Relaxed structures: amorphous SiO2/HfO2 with an oxide layer of 75% Mo and 25% Y

Each slab has the added oxide between SiO2 below and HfO2 above. Learned potentials melted, quenched and relaxed it. DFT then relaxed only its middle, for up to 12 steps.

A slab (Hf24Mo6O117Si24Y2), relaxed in r2SCAN:
173
Lattice="10.5 0 0 0 10.5 0 0 0 30" pbc="T T F"
O 8.124 0.929 5.058
O 7.974 6.078 5.202
O 0.269 1.223 5.33
O 9.106 3.44 5.258
O 7.489 8.835 5.275
O 5.513 0.102 5.371
Si 9.298 1.867 5.696
Si 7.098 10.354 5.719
O 2.879 0.58 5.87
O 4.642 2.486 5.963
Si 8.251 4.642 5.98
O 5.643 7.14 5.995
Si 7.268 7.373 5.955
O 1.047 9.253 6.134
O 6.774 4.021 6.18
O 4.247 4.987 6.217
Si 1.318 0.357 6.25
Si 4.408 0.924 6.254
O 2.831 7.26 6.314
Si 5.257 3.793 6.649
Si 4.265 6.544 6.637
Si 1.547 7.996 7.041
O 7.22 0.104 7.331
O 9.171 1.807 7.316
O 0.276 7.023 7.323
O 9.016 5.047 7.369
O 8.074 7.434 7.389
O 4.71 0.629 7.844
O 1.049 0.831 7.787
Si 9.333 6.546 7.943
O 5.75 8.758 8.148
O 5.366 3.629 8.262
O 4.401 6.579 8.259
O 2.059 8.61 8.448
Si 6.03 10.327 8.385
Si 10.263 1.562 8.468
O 2.837 3.448 8.821
O 0.285 3.067 8.949
O 1.532 5.672 9.134
Si 5.373 7.535 9.159
Si 4.325 3.53 9.466
Si 1.462 4.081 9.454
O 9.842 6.973 9.451
Si 1.035 7.225 9.506
O 9.614 0.74 9.698
O 6.806 7.029 9.84
O 6.24 0.051 9.95
O 4.753 2.196 10.284
O 4.476 4.77 10.48
O 7.521 2.126 10.606
O 4.812 7.84 10.741
Si 6.073 1.433 10.775
Si 8.851 1.271 11.036
O 1.443 7.682 10.961
O 1.353 4.036 11.099
Si 6.349 7.358 11.395
O 1.827 1.609 11.703
O 9.812 2.382 11.673
O 3.613 9.934 11.898
Si 0.789 2.852 12.021
O 8.535 0.096 12.084
Si 4.748 5.054 12.064
O 6.087 5.993 12.198
O 5.882 1.143 12.346
O 7.094 8.45 12.3
Y 2.928 7.782 12.417
O 5.067 3.613 12.717
O 3.52 5.825 12.694
Mo 2.727 0.532 12.871
Si 7.907 9.578 13.234
Si 5.323 2.198 13.415
O 8.515 3.986 13.504
O 0.769 3.06 13.628
O 1.637 10.062 13.73
O 3.883 1.534 13.903
O 9.165 8.936 14.057
O 7.032 10.278 14.378
O 3.721 8.504 14.527
Mo 9.686 3.509 14.619
O 6.237 2.498 14.707
O 3.949 4.284 15.167
O 6.533 5.346 15.168
O 10.199 4.965 15.451
O 8.943 2.287 15.68
Mo 5.516 4.065 15.726
Si 9.178 8.525 15.656
O 7.947 7.502 15.91
O 0.053 7.747 15.99
Mo 3.991 8.771 16.245
Y 7.273 0.771 16.289
O 2.531 1.71 16.294
O 4.786 10.39 16.54
O 8.89 9.745 16.746
O 5.068 7.509 16.836
O 5.404 2.283 16.946
O 2.453 8.929 17.069
Hf 0.025 6.129 17.155
Hf 6.97 6.516 17.272
Mo 3.775 1.58 17.407
O 5.505 4.82 17.407
O 1.637 5.085 17.403
O 8.648 5.312 17.522
O 3.506 3.005 18.573
O 7.386 8 18.645
O 7.401 0.454 18.664
O 3.301 0.387 18.768
O 0.175 8.086 18.812
O 0.134 0.157 19.039
O 10.46 3.095 19.001
Hf 8.828 9.536 19.015
O 7.043 3.12 19.069
O 10.482 5.558 19.223
O 3.469 8.042 19.164
Hf 1.698 4.303 19.264
O 3.567 5.522 19.292
O 6.868 5.638 19.267
Hf 1.771 9.322 19.256
Hf 8.737 4.226 19.422
Hf 5.308 4.261 19.424
Hf 7.038 1.494 20.433
Hf 0.037 1.617 20.473
Mo 3.621 6.917 20.548
Hf 3.595 1.419 20.632
O 1.891 2.651 20.576
Hf 0.031 6.959 20.632
Hf 7.091 7.083 20.611
O 5.157 2.713 20.654
O 8.842 8.137 20.696
O 8.781 2.703 20.82
O 8.736 0.198 20.875
O 5.157 7.842 20.91
O 1.852 7.967 20.869
O 1.871 0.101 20.955
O 5.303 0.269 20.998
O 1.787 5.489 21.001
O 8.729 5.564 21.018
O 5.17 5.453 21.076
O 0.022 1.363 22.658
O 3.522 1.37 22.654
O 7.022 1.37 22.656
O 0.026 6.613 22.662
O 3.523 6.621 22.659
O 7.022 6.622 22.662
O 7.026 4.096 22.85
O 0.023 9.337 22.843
O 0.024 4.087 22.852
O 3.523 4.095 22.855
O 3.524 9.343 22.857
O 7.022 9.344 22.855
Hf 1.773 5.208 23.144
Hf 5.274 5.212 23.14
Hf 8.777 5.21 23.143
Hf 1.772 10.457 23.136
Hf 5.272 10.46 23.142
Hf 8.774 10.459 23.137
Hf 0.022 2.619 24.243
Hf 3.522 2.622 24.24
Hf 7.023 2.626 24.239
Hf 0.023 7.874 24.241
Hf 3.522 7.872 24.245
Hf 7.022 7.875 24.246
O 1.771 1.327 24.608
O 5.27 1.332 24.611
O 8.772 1.329 24.61
O 1.776 6.58 24.616
O 5.271 6.581 24.614
O 8.773 6.581 24.614
O 1.771 3.769 24.672
O 5.275 3.772 24.664
O 8.773 3.771 24.669
O 1.768 9.022 24.667
O 5.273 9.023 24.674
O 8.777 9.024 24.666

A slab (Hf24Mo6O117Si24Y2), relaxed in r2SCAN:
173
Lattice="10.5 0 0 0 10.5 0 0 0 30" pbc="T T F"
O 4.651 5.591 5.035
O 7.371 4.934 5.063
O 6.246 7.569 5.249
O 1.428 1.684 5.31
O 9.384 2.866 5.304
O 2.756 3.813 5.271
O 9.777 0.232 5.574
Si 6.162 5.963 5.552
O 4.251 1.66 5.737
Si 10.389 1.69 5.878
O 6.855 2.518 5.914
Si 8.045 3.649 5.891
Si 3.29 5.213 5.853
O 2.093 6.323 5.866
O 6.211 10.37 5.875
Si 2.782 2.344 5.959
O 8.3 8.687 6.023
O 0.492 8.458 6.213
Si 6.706 8.83 6.195
Si 5.757 1.38 6.35
Si 9.676 9.382 6.458
Si 1.117 7.121 6.904
O 6.214 5.723 7.157
O 8.59 4.231 7.331
O 3.717 4.89 7.383
O 10.267 6.33 7.39
O 10.495 1.789 7.51
O 2.528 2.356 7.577
O 6.161 8.542 7.692
O 5.701 1.542 7.963
O 9.468 9.701 8.029
O 0.676 4.146 8.195
Si 9.78 4.975 8.156
Si 5.046 5.304 8.189
O 2.06 7.514 8.175
Si 1.121 2.605 8.351
O 5.358 3.885 9.091
O 4.852 6.639 9.136
Si 5.856 7.948 9.107
O 1.568 0.072 9.17
Si 5.296 2.227 9.346
Si 0.001 9.986 9.317
O 7.256 7.374 9.642
O 9.217 5.247 9.653
O 3.873 1.602 9.818
Si 1.608 7.533 9.78
O 1.393 2.406 9.923
O 0.343 8.532 9.908
O 5.292 9.197 10.049
Si 2.373 1.13 10.185
O 6.381 1.319 10.275
O 9.722 0.364 10.42
O 0.922 6.238 10.501
O 2.937 7.9 10.613
Si 6.189 10.304 10.931
Si 9.887 5.94 10.971
Si 7.521 7.778 11.192
O 7.53 9.407 11.188
O 8.963 7.173 11.527
O 2.41 0.627 11.705
O 9.857 2.55 11.793
Mo 4.219 7.221 11.848
Si 9.563 0.961 11.922
O 3.809 5.614 12.049
O 6.156 7.281 11.965
O 5.389 2.968 12.226
O 9.886 5.012 12.282
O 5.551 0.208 12.373
O 8.091 0.939 12.579
O 0.167 0.338 12.949
Si 9.345 3.626 12.872
Mo 6.407 1.837 12.962
Si 1.729 0.782 13.174
O 7.769 3.492 13.244
O 3.663 8.003 13.238
O 1.821 2.348 13.634
O 2.48 10.363 14.273
O 9.993 3.403 14.365
O 6.171 1.904 14.671
Si 1.051 3.098 14.863
O 8.536 8.384 14.913
O 5.423 4.424 15.421
O 4.814 8.712 15.382
O 1.648 4.401 15.504
O 2.117 7.613 15.457
Mo 3.16 9.045 15.472
Y 7.567 3.562 15.573
O 8.136 5.73 15.691
O 0.87 1.832 15.93
O 8.43 1.587 16.347
Mo 8.44 7.373 16.251
Y 1.606 6.032 16.901
Mo 4.805 4.605 17.045
O 3.876 6.088 16.951
Mo 9.992 1.503 17.1
O 10.056 7.374 17.17
O 3.01 9.53 17.17
O 10.251 10.22 17.157
O 7.234 7.998 17.429
O 3.581 3.392 17.502
O 10.006 3.426 17.474
O 6.573 3.844 17.567
O 1.726 7.544 18.711
Hf 10.457 8.822 18.709
O 10.075 1.499 19.035
O 1.521 4.959 18.984
O 4.938 7.683 19.044
O 5.014 10.135 19.03
O 4.976 5.013 19.076
O 8.513 5.05 19.174
Hf 6.616 8.931 19.185
O 8.575 9.616 19.229
Hf 3.3 8.951 19.263
O 1.466 9.963 19.268
O 6.808 1.571 19.457
Hf 10.175 3.672 19.48
O 3.245 1.576 19.578
Hf 3.197 3.571 19.591
Hf 6.829 3.62 19.587
O 10.152 7.491 20.279
O 1.341 2.873 20.407
Hf 8.488 0.813 20.543
Hf 5.043 1.007 20.537
O 8.605 2.867 20.512
O 5.03 3 20.472
Hf 1.515 6.375 20.516
O 6.917 7.487 20.543
Hf 4.981 6.382 20.591
Hf 1.561 0.895 20.662
Hf 8.549 6.283 20.712
O 3.194 7.526 20.808
O 3.223 5.023 21.097
O 10.321 5.08 21.131
O 3.302 10.218 21.136
O 6.744 10.222 21.115
O 6.739 5.036 21.151
O 10.267 10.491 21.201
O 1.519 0.993 22.791
O 5.014 0.991 22.785
O 8.523 0.994 22.784
O 1.52 6.241 22.788
O 5.017 6.242 22.788
O 8.52 6.245 22.785
O 1.518 3.719 22.981
O 5.015 3.72 22.977
O 8.517 3.722 22.978
O 1.52 8.968 22.979
O 5.016 8.97 22.983
O 8.519 8.974 22.98
Hf 3.266 4.84 23.273
Hf 6.766 4.839 23.271
Hf 10.267 4.839 23.271
Hf 3.267 10.089 23.277
Hf 6.767 10.088 23.27
Hf 10.271 10.09 23.272
Hf 1.517 2.255 24.373
Hf 5.015 2.254 24.366
Hf 8.517 2.253 24.366
Hf 1.518 7.504 24.371
Hf 5.017 7.503 24.372
Hf 8.518 7.506 24.368
O 3.268 0.966 24.745
O 6.768 0.964 24.736
O 10.268 0.965 24.743
O 3.267 6.214 24.743
O 6.769 6.215 24.74
O 10.268 6.216 24.739
O 3.267 3.407 24.799
O 6.764 3.404 24.793
O 10.265 3.405 24.797
O 3.266 8.656 24.803
O 6.768 8.655 24.796
O 10.268 8.657 24.797

A slab (Hf24Mo6O117Si24Y2), relaxed in r2SCAN:
173
Lattice="10.5 0 0 0 10.5 0 0 0 31" pbc="T T F"
O 0.847 8.879 5.401
O 0.932 1.259 5.617
O 0.265 6.257 5.728
O 2.784 7.264 5.743
Si 1.23 7.497 6.171
O 1.045 3.868 6.322
Si 0.783 10.255 6.252
O 8.918 4.305 6.39
O 5.348 8.243 6.353
O 4.71 5.647 6.481
Si 10.377 4.962 6.635
Si 4.135 7.156 6.6
Si 1.398 2.364 6.746
O 9.794 10.191 6.849
O 8.168 1.87 6.972
O 2.973 2.084 7.047
O 4.761 0.127 7.138
O 6.418 3.913 7.168
Si 7.937 3.423 7.345
O 2.071 10.156 7.271
Si 5.804 9.42 7.422
O 7.31 9.97 7.353
Si 8.584 0.428 7.596
Si 3.33 0.616 7.677
Si 5.347 4.935 7.797
O 1.03 7.616 7.801
O 0.608 2.029 8.127
O 10.328 5.417 8.197
O 3.703 7.353 8.159
O 4.253 4.157 8.706
O 5.888 6.121 8.819
O 8.192 3.64 8.919
O 5.713 8.797 8.925
Si 0.256 6.779 8.966
O 9.165 0.664 9.117
Si 4.938 7.411 9.216
O 3.46 0.611 9.284
Si 0.024 1.518 9.554
O 9.488 7.568 9.627
O 1.259 6.36 10.123
Si 8.322 2.975 10.412
Si 4.221 3.981 10.375
O 1.244 0.978 10.475
O 9.889 2.61 10.537
Si 2.862 1.041 10.681
O 7.39 1.641 10.744
O 4.362 7.824 10.708
O 3.567 2.538 10.885
O 5.71 4.407 10.881
Si 8.671 7.903 11.013
O 8.054 9.414 11.007
O 3.296 5.125 11.056
O 7.526 6.732 11.239
O 5.638 10.166 11.284
Si 1.852 5.681 11.434
Si 7.145 0.189 11.484
O 8.151 4.181 11.454
Si 6.929 5.215 11.692
Si 4.423 9.174 11.675
O 3.188 10.274 11.671
O 0.959 4.456 12.048
O 9.824 8.054 12.184
O 1.754 6.846 12.583
O 7.293 0.487 13.07
O 6.53 5.27 13.217
Si 0.328 7.336 13.22
O 4.528 8.526 13.158
O 9.982 6.004 13.618
O 9.544 3.163 13.85
Mo 0.302 4.27 13.812
O 1.89 3.442 14.388
Si 6.632 0.646 14.532
O 0.815 8.285 14.476
Si 4.947 8.478 14.719
O 5.629 1.877 14.836
O 5.879 9.782 14.976
Y 6.777 5.365 15.264
O 5.64 7.157 15.316
O 2.299 0.141 15.376
O 7.931 1.065 15.454
O 0.494 4.957 15.565
O 3.58 8.445 15.664
Mo 1.71 9.153 15.882
O 8.466 9.137 16.049
Mo 2.107 4.158 16.223
O 8.53 6.32 16.234
O 3.237 5.489 16.295
O 10.32 1.98 16.472
Mo 9.291 0.648 16.612
O 3.194 2.716 16.562
Hf 5.161 2.399 16.689
O 0.213 9.87 16.67
O 6.05 4.108 16.879
Mo 8.288 7.796 17.155
Y 4.042 7.239 17.617
O 1.962 8.261 17.572
O 5.872 0.902 17.704
O 6.573 7.78 17.736
O 1.282 4.136 17.787
O 8.597 0.734 18.177
O 9.518 8.002 18.41
O 2.515 6.26 19.228
O 4.635 8.757 19.235
O 2.525 10.314 19.349
O 5.173 2.829 19.411
O 7.715 2.817 19.424
O 5.112 6.067 19.434
Hf 6.624 1.07 19.505
O 7.668 6.102 19.477
Hf 1.023 7.779 19.514
O 0.09 2.439 19.634
O 2.456 2.438 19.589
O 0.032 5.992 19.587
O 7.324 9.613 19.692
O 0.165 9.889 19.715
Hf 1.221 4.299 19.775
Hf 6.503 4.426 19.828
Hf 6.452 7.803 19.868
Mo 1.338 0.931 20.152
Hf 3.733 6.228 20.938
Hf 3.817 9.569 20.885
Hf 3.931 2.668 20.973
Hf 9.056 2.667 21.01
Hf 9.066 6.135 21.018
O 2.523 8.005 21.013
Hf 8.987 9.616 20.999
O 5.137 0.81 21.121
O 2.725 4.439 21.115
O 8.014 0.946 21.189
O 7.911 4.401 21.332
O 7.913 7.842 21.335
O 10.396 7.877 21.35
O 10.491 0.904 21.544
O 10.456 4.317 21.455
O 5.216 4.382 21.457
O 5.13 7.863 21.5
O 2.534 0.881 21.555
O 4.048 2.631 23.117
O 9.295 2.629 23.114
O 4.043 6.123 23.119
O 9.292 6.123 23.121
O 4.046 9.622 23.121
O 9.295 9.62 23.119
O 1.321 2.626 23.314
O 6.572 2.624 23.309
O 1.318 6.125 23.323
O 6.569 6.123 23.317
O 1.321 9.622 23.317
O 6.571 9.623 23.314
Hf 0.209 0.874 23.601
Hf 5.458 0.874 23.603
Hf 0.205 4.374 23.606
Hf 5.455 4.373 23.602
Hf 0.206 7.874 23.609
Hf 5.455 7.872 23.603
Hf 2.793 2.625 24.701
Hf 8.043 2.625 24.698
Hf 2.792 6.123 24.706
Hf 8.041 6.122 24.704
Hf 2.792 9.622 24.704
Hf 8.041 9.622 24.702
O 1.646 0.875 25.127
O 4.086 0.876 25.073
O 6.895 0.876 25.127
O 9.334 0.876 25.068
O 1.643 4.372 25.133
O 4.084 4.373 25.076
O 6.893 4.372 25.127
O 9.334 4.373 25.078
O 1.643 7.876 25.137
O 4.083 7.873 25.074
O 6.893 7.874 25.13
O 9.333 7.874 25.079
